Relaxed structures from a DFT study of cyclo[C(CH2CH3)CH2CHCHCHCH] adsorbed on Ru(10-15)

They can include metastable forms and reference structures, such as a clean host or a free molecule. Learned potentials proposed many of the starting structures, and made any amorphous part.

A slab (C8H11Ru80), relaxed in rev-vdW-DF2 with the first 40 atoms held:
99
Lattice="12.5651 0 0 -1.1695 10.7792 0 0 0 25" pbc="T T F"
Ru 6.883 0.747 6
Ru 6.591 3.442 6
Ru 6.299 6.136 6
Ru 6.006 8.831 6
Ru 0.308 0.034 6.134
Ru 0.016 2.728 6.134
Ru -0.276 5.423 6.134
Ru -0.569 8.118 6.134
Ru 4.544 1.856 6.803
Ru 4.252 4.551 6.803
Ru 3.96 7.246 6.803
Ru 3.667 9.941 6.803
Ru 10.535 1.143 6.937
Ru 10.242 3.838 6.937
Ru 9.95 6.533 6.937
Ru 9.657 9.227 6.937
Ru 2.498 0.271 7.607
Ru 2.205 2.966 7.607
Ru 1.913 5.661 7.607
Ru 1.621 8.355 7.607
Ru 8.196 2.252 7.741
Ru 7.903 4.947 7.741
Ru 7.611 7.642 7.741
Ru 7.318 10.337 7.741
Ru 0.159 1.381 8.411
Ru -0.134 4.075 8.411
Ru -0.426 6.77 8.411
Ru -0.718 9.465 8.411
Ru 6.149 0.667 8.544
Ru 5.857 3.362 8.544
Ru 5.564 6.057 8.544
Ru 5.272 8.752 8.544
Ru 10.385 2.49 9.214
Ru 10.092 5.185 9.214
Ru 9.8 7.88 9.214
Ru 9.508 10.574 9.214
Ru 3.81 1.777 9.348
Ru 3.518 4.471 9.348
Ru 3.225 7.166 9.348
Ru 2.933 9.861 9.348
Ru 8.344 0.906 10
Ru 8.053 3.606 10.003
Ru 7.767 6.296 10.009
Ru 7.471 8.985 10.006
Ru 1.766 0.192 10.12
Ru 1.476 2.884 10.124
Ru 1.189 5.58 10.118
Ru 0.896 8.277 10.118
Ru 6.002 2.015 10.793
Ru 5.713 4.711 10.792
Ru 5.42 7.406 10.794
Ru 5.127 10.1 10.793
Ru 11.973 1.301 10.945
Ru 11.68 3.986 10.941
Ru 11.382 6.689 10.939
Ru 11.094 9.395 10.949
Ru 3.932 0.424 11.647
Ru 3.641 3.122 11.646
Ru 3.35 5.82 11.643
Ru 3.059 8.506 11.644
Ru 9.613 2.415 11.707
Ru 9.34 5.094 11.742
Ru 9.043 7.804 11.743
Ru 8.737 10.484 11.712
Ru 1.62 1.536 12.313
Ru 1.296 4.241 12.323
Ru 0.992 6.93 12.315
Ru 0.72 9.597 12.321
Ru 7.547 0.82 12.466
Ru 7.258 3.516 12.469
Ru 6.968 6.212 12.472
Ru 6.674 8.906 12.471
Ru 11.9 2.653 13.134
Ru 11.595 5.378 13.087
Ru 11.318 8.017 13.081
Ru 5.326 1.945 13.23
Ru 5.035 4.638 13.23
Ru 4.742 7.329 13.232
Ru 4.449 10.024 13.23
Ru 11.033 10.728 13.153
H 2.052 4.489 14.589
H 9.692 0.729 14.874
C 10.759 0.937 14.983
H 1.954 1.71 15.023
C 11.174 2.306 15.129
C 0.486 0.127 15.193
C 0 2.641 15.242
C 10.48 10.634 15.234
H 10.402 3.057 15.326
C 0.987 1.519 15.53
H -0.353 4.756 15.473
H 10.074 9.645 15.461
H -0.004 10.096 15.472
C 1.784 4.446 15.667
C 0.347 3.981 15.863
H 1.933 5.458 16.068
H 2.507 3.771 16.15
H 1.227 1.543 16.62
H 0.136 3.921 16.952

A slab (C8H11Ru80), relaxed in rev-vdW-DF2 with the first 40 atoms held:
99
Lattice="12.5651 0 0 -1.1695 10.7792 0 0 0 25" pbc="T T F"
Ru 6.883 0.747 6
Ru 6.591 3.442 6
Ru 6.299 6.136 6
Ru 6.006 8.831 6
Ru 0.308 0.034 6.134
Ru 0.016 2.728 6.134
Ru -0.276 5.423 6.134
Ru -0.569 8.118 6.134
Ru 4.544 1.856 6.803
Ru 4.252 4.551 6.803
Ru 3.96 7.246 6.803
Ru 3.667 9.941 6.803
Ru 10.535 1.143 6.937
Ru 10.242 3.838 6.937
Ru 9.95 6.533 6.937
Ru 9.657 9.227 6.937
Ru 2.498 0.271 7.607
Ru 2.205 2.966 7.607
Ru 1.913 5.661 7.607
Ru 1.621 8.355 7.607
Ru 8.196 2.252 7.741
Ru 7.903 4.947 7.741
Ru 7.611 7.642 7.741
Ru 7.318 10.337 7.741
Ru 0.159 1.381 8.411
Ru -0.134 4.075 8.411
Ru -0.426 6.77 8.411
Ru -0.718 9.465 8.411
Ru 6.149 0.667 8.544
Ru 5.857 3.362 8.544
Ru 5.564 6.057 8.544
Ru 5.272 8.752 8.544
Ru 10.385 2.49 9.214
Ru 10.092 5.185 9.214
Ru 9.8 7.88 9.214
Ru 9.508 10.574 9.214
Ru 3.81 1.777 9.348
Ru 3.518 4.471 9.348
Ru 3.225 7.166 9.348
Ru 2.933 9.861 9.348
Ru 8.348 0.9 10.007
Ru 8.052 3.602 10.002
Ru 7.759 6.3 10.002
Ru 7.472 8.991 10.008
Ru 1.774 0.19 10.119
Ru 1.476 2.885 10.118
Ru 1.182 5.582 10.125
Ru 0.891 8.271 10.117
Ru 6.005 2.016 10.793
Ru 5.711 4.71 10.793
Ru 5.42 7.405 10.792
Ru 5.128 10.1 10.794
Ru 11.681 3.994 10.941
Ru 11.394 6.681 10.945
Ru 11.095 9.39 10.934
Ru 11.972 1.311 10.954
Ru 3.935 0.422 11.642
Ru 3.64 3.119 11.646
Ru 3.346 5.817 11.648
Ru 3.052 8.51 11.646
Ru 9.613 2.401 11.714
Ru 9.322 5.111 11.71
Ru 9.041 7.79 11.736
Ru 8.75 10.493 11.736
Ru 1.605 1.506 12.319
Ru 1.323 4.239 12.312
Ru 1.014 6.929 12.323
Ru 0.707 9.626 12.314
Ru 7.548 0.821 12.472
Ru 7.254 3.516 12.468
Ru 6.966 6.212 12.469
Ru 6.674 8.904 12.472
Ru 11.603 5.328 13.132
Ru 11.3 8.054 13.099
Ru 11.028 10.723 13.075
Ru 5.325 1.94 13.23
Ru 11.916 2.639 13.151
Ru 5.033 4.639 13.231
Ru 4.737 7.331 13.23
Ru 4.446 10.024 13.232
H 9.468 3.083 14.876
H -0.53 8.368 14.891
C 10.516 3.378 14.965
H 1.623 4.493 15.024
C 10.817 4.789 15.081
C 11.493 2.384 15.249
C 0.296 2.781 15.16
C -0.398 5.245 15.262
H 9.967 5.455 15.263
H 1.057 2.029 15.382
H 11.183 1.36 15.479
C 0.678 4.202 15.525
H 10.503 7.469 15.457
C 11.545 7.733 15.698
H 0.926 6.823 15.851
C -0.128 6.536 16.014
H 11.502 8.45 16.533
H 0.916 4.218 16.615
H -0.213 6.304 17.095

A slab (C8H11Ru80), relaxed in rev-vdW-DF2 with the first 40 atoms held:
99
Lattice="12.5651 0 0 -1.1695 10.7792 0 0 0 25" pbc="T T F"
Ru 6.883 0.747 6
Ru 6.591 3.442 6
Ru 6.299 6.136 6
Ru 6.006 8.831 6
Ru 0.308 0.034 6.134
Ru 0.016 2.728 6.134
Ru -0.276 5.423 6.134
Ru -0.569 8.118 6.134
Ru 4.544 1.856 6.803
Ru 4.252 4.551 6.803
Ru 3.96 7.246 6.803
Ru 3.667 9.941 6.803
Ru 10.535 1.143 6.937
Ru 10.242 3.838 6.937
Ru 9.95 6.533 6.937
Ru 9.657 9.227 6.937
Ru 2.498 0.271 7.607
Ru 2.205 2.966 7.607
Ru 1.913 5.661 7.607
Ru 1.621 8.355 7.607
Ru 8.196 2.252 7.741
Ru 7.903 4.947 7.741
Ru 7.611 7.642 7.741
Ru 7.318 10.337 7.741
Ru 0.159 1.381 8.411
Ru -0.134 4.075 8.411
Ru -0.426 6.77 8.411
Ru -0.718 9.465 8.411
Ru 6.149 0.667 8.544
Ru 5.857 3.362 8.544
Ru 5.564 6.057 8.544
Ru 5.272 8.752 8.544
Ru 10.385 2.49 9.214
Ru 10.092 5.185 9.214
Ru 9.8 7.88 9.214
Ru 9.508 10.574 9.214
Ru 3.81 1.777 9.348
Ru 3.518 4.471 9.348
Ru 3.225 7.166 9.348
Ru 2.933 9.861 9.348
Ru 8.348 0.906 10.009
Ru 8.056 3.603 10.009
Ru 7.758 6.296 10.018
Ru 7.464 8.99 10.018
Ru 1.771 0.192 10.113
Ru 1.473 2.884 10.111
Ru 1.173 5.579 10.11
Ru 0.89 8.277 10.111
Ru 6.004 2.013 10.789
Ru 5.704 4.705 10.772
Ru 5.412 7.404 10.792
Ru 5.137 10.103 10.794
Ru 11.971 1.299 10.932
Ru 11.678 3.993 10.932
Ru 11.385 6.691 10.933
Ru 11.096 9.385 10.931
Ru 3.623 3.125 11.638
Ru 3.304 5.818 11.599
Ru 3.053 8.507 11.642
Ru 3.927 0.436 11.653
Ru 9.627 2.41 11.747
Ru 9.352 5.104 11.722
Ru 9.052 7.803 11.726
Ru 8.75 10.492 11.747
Ru 1.578 1.534 12.327
Ru 1.278 4.222 12.325
Ru 0.992 6.926 12.322
Ru 0.706 9.62 12.325
Ru 7.562 0.836 12.467
Ru 7.276 3.493 12.457
Ru 6.679 8.924 12.468
Ru 7.019 6.23 12.553
Ru 11.881 2.654 13.079
Ru 11.593 5.351 13.081
Ru 11.309 8.045 13.08
Ru 11.008 10.735 13.078
Ru 5.316 1.944 13.211
Ru 4.96 4.622 13.229
Ru 4.425 10.059 13.238
Ru 4.648 7.347 13.268
C 7.628 6.642 14.637
H 8.71 6.816 14.628
H 7.965 4.488 14.721
C 7.207 5.285 14.713
H 7.065 8.698 14.993
C 5.858 4.944 15.13
H 3.507 9.934 15.119
C 4.906 6.035 15.244
C 5.313 7.432 15.298
C 6.812 7.684 15.374
H 5.317 10.167 15.398
H 5.703 4.032 15.715
H 3.923 5.79 15.661
C 4.368 9.777 15.826
C 4.467 8.303 16.218
H 3.45 7.884 16.289
H 7.128 7.69 16.445
H 4.129 10.435 16.674
H 4.902 8.23 17.235

A slab (C8H11Ru80), relaxed in rev-vdW-DF2 with the first 40 atoms held:
99
Lattice="12.5651 0 0 -1.1695 10.7792 0 0 0 25" pbc="T T F"
Ru 6.883 0.747 6
Ru 6.591 3.442 6
Ru 6.299 6.136 6
Ru 6.006 8.831 6
Ru 0.308 0.034 6.134
Ru 0.016 2.728 6.134
Ru -0.276 5.423 6.134
Ru -0.569 8.118 6.134
Ru 4.544 1.856 6.803
Ru 4.252 4.551 6.803
Ru 3.96 7.246 6.803
Ru 3.667 9.941 6.803
Ru 10.535 1.143 6.937
Ru 10.242 3.838 6.937
Ru 9.95 6.533 6.937
Ru 9.657 9.227 6.937
Ru 2.498 0.271 7.607
Ru 2.205 2.966 7.607
Ru 1.913 5.661 7.607
Ru 1.621 8.355 7.607
Ru 8.196 2.252 7.741
Ru 7.903 4.947 7.741
Ru 7.611 7.642 7.741
Ru 7.318 10.337 7.741
Ru 0.159 1.381 8.411
Ru -0.134 4.075 8.411
Ru -0.426 6.77 8.411
Ru -0.718 9.465 8.411
Ru 6.149 0.667 8.544
Ru 5.857 3.362 8.544
Ru 5.564 6.057 8.544
Ru 5.272 8.752 8.544
Ru 10.385 2.49 9.214
Ru 10.092 5.185 9.214
Ru 9.8 7.88 9.214
Ru 9.508 10.574 9.214
Ru 3.81 1.777 9.348
Ru 3.518 4.471 9.348
Ru 3.225 7.166 9.348
Ru 2.933 9.861 9.348
Ru 8.344 0.906 10.002
Ru 8.054 3.602 10.006
Ru 7.763 6.298 10.008
Ru 7.47 8.986 10.004
Ru 1.767 0.191 10.12
Ru 1.475 2.885 10.125
Ru 1.185 5.577 10.119
Ru 0.893 8.275 10.117
Ru 6.006 2.015 10.791
Ru 5.711 4.71 10.793
Ru 5.421 7.405 10.794
Ru 5.129 10.1 10.793
Ru 11.986 1.303 10.939
Ru 11.687 3.994 10.945
Ru 11.387 6.686 10.942
Ru 11.09 9.394 10.955
Ru 3.933 0.42 11.646
Ru 3.636 3.124 11.645
Ru 3.342 5.812 11.646
Ru 3.053 8.511 11.643
Ru 9.615 2.412 11.717
Ru 9.332 5.1 11.724
Ru 9.044 7.796 11.73
Ru 8.743 10.488 11.723
Ru 1.634 1.538 12.32
Ru 1.301 4.243 12.326
Ru 0.992 6.926 12.326
Ru 0.737 9.586 12.316
Ru 7.551 0.821 12.471
Ru 7.259 3.517 12.47
Ru 6.963 6.208 12.473
Ru 6.674 8.905 12.47
Ru 11.869 2.641 13.13
Ru 11.596 5.354 13.107
Ru 11.323 8.035 13.078
Ru 11.003 10.726 13.146
Ru 5.323 1.942 13.227
Ru 5.03 4.635 13.231
Ru 4.736 7.33 13.229
Ru 4.449 10.024 13.231
H 9.323 1.135 14.647
H 10.264 5.415 14.594
C 9.851 10.625 15.008
C 0.556 1.063 15.149
C 11.007 2.404 15.138
H 9.295 9.692 15.141
H 1.647 1.062 15.239
C -0.125 2.34 15.204
C 10.229 1.105 15.282
C 11.253 10.612 15.294
H 9.204 3.519 15.404
H 11.891 5.026 15.432
H 0.47 3.2 15.526
C 10.785 4.974 15.502
H -0.77 9.71 15.587
C 10.25 3.567 15.753
H 9.852 1.052 16.331
H 10.499 5.683 16.294
H 10.213 3.386 16.847

A slab (C8H11Ru80), relaxed in rev-vdW-DF2 with the first 40 atoms held:
99
Lattice="12.5651 0 0 -1.1695 10.7792 0 0 0 25" pbc="T T F"
Ru 6.883 0.747 6
Ru 6.591 3.442 6
Ru 6.299 6.136 6
Ru 6.006 8.831 6
Ru 0.308 0.034 6.134
Ru 0.016 2.728 6.134
Ru -0.276 5.423 6.134
Ru -0.569 8.118 6.134
Ru 4.544 1.856 6.803
Ru 4.252 4.551 6.803
Ru 3.96 7.246 6.803
Ru 3.667 9.941 6.803
Ru 10.535 1.143 6.937
Ru 10.242 3.838 6.937
Ru 9.95 6.533 6.937
Ru 9.657 9.227 6.937
Ru 2.498 0.271 7.607
Ru 2.205 2.966 7.607
Ru 1.913 5.661 7.607
Ru 1.621 8.355 7.607
Ru 8.196 2.252 7.741
Ru 7.903 4.947 7.741
Ru 7.611 7.642 7.741
Ru 7.318 10.337 7.741
Ru 0.159 1.381 8.411
Ru -0.134 4.075 8.411
Ru -0.426 6.77 8.411
Ru -0.718 9.465 8.411
Ru 6.149 0.667 8.544
Ru 5.857 3.362 8.544
Ru 5.564 6.057 8.544
Ru 5.272 8.752 8.544
Ru 10.385 2.49 9.214
Ru 10.092 5.185 9.214
Ru 9.8 7.88 9.214
Ru 9.508 10.574 9.214
Ru 3.81 1.777 9.348
Ru 3.518 4.471 9.348
Ru 3.225 7.166 9.348
Ru 2.933 9.861 9.348
Ru 8.345 0.91 10.002
Ru 8.058 3.602 10.008
Ru 7.764 6.29 10.007
Ru 7.467 8.991 10.001
Ru 1.767 0.191 10.123
Ru 1.479 2.882 10.118
Ru 1.189 5.582 10.117
Ru 0.891 8.274 10.118
Ru 6.005 2.016 10.792
Ru 5.713 4.711 10.794
Ru 5.42 7.406 10.793
Ru 5.125 10.1 10.793
Ru 11.976 1.291 10.946
Ru 11.68 3.997 10.933
Ru 11.096 9.385 10.945
Ru 11.388 6.701 10.952
Ru 3.932 0.428 11.649
Ru 3.639 3.122 11.645
Ru 3.351 5.812 11.643
Ru 3.056 8.509 11.645
Ru 9.628 2.399 11.738
Ru 9.335 5.106 11.74
Ru 9.028 7.79 11.714
Ru 8.736 10.498 11.709
Ru 1.593 1.544 12.322
Ru 1.291 4.234 12.315
Ru 1.019 6.896 12.318
Ru 0.74 9.629 12.31
Ru 7.551 0.823 12.469
Ru 7.26 3.515 12.472
Ru 6.965 6.21 12.471
Ru 6.67 8.905 12.467
Ru 11.887 2.675 13.084
Ru 11.613 5.327 13.075
Ru 11.023 10.723 13.14
Ru 5.322 1.942 13.23
Ru 5.033 4.634 13.232
Ru 4.741 7.33 13.23
Ru 11.336 8.027 13.151
Ru 4.45 10.028 13.231
H 8.924 8.611 14.944
H 1.124 9.845 14.911
H 11.525 2.335 15.045
C 9.983 8.869 15.015
C -0.253 8.179 15.138
C 10.335 10.263 15.147
C -0.859 10.667 15.249
H 1.573 1.621 15.344
C 10.931 7.837 15.259
H 10.689 0.184 15.35
H 0.483 7.402 15.363
H 10.588 6.827 15.501
C 0.195 9.59 15.463
C 0.696 1.214 15.88
C 12.167 2.27 15.971
H 0.011 3.268 16.172
H 0.495 9.612 16.538
H 11.425 2.032 16.75
H 1.051 1.004 16.91
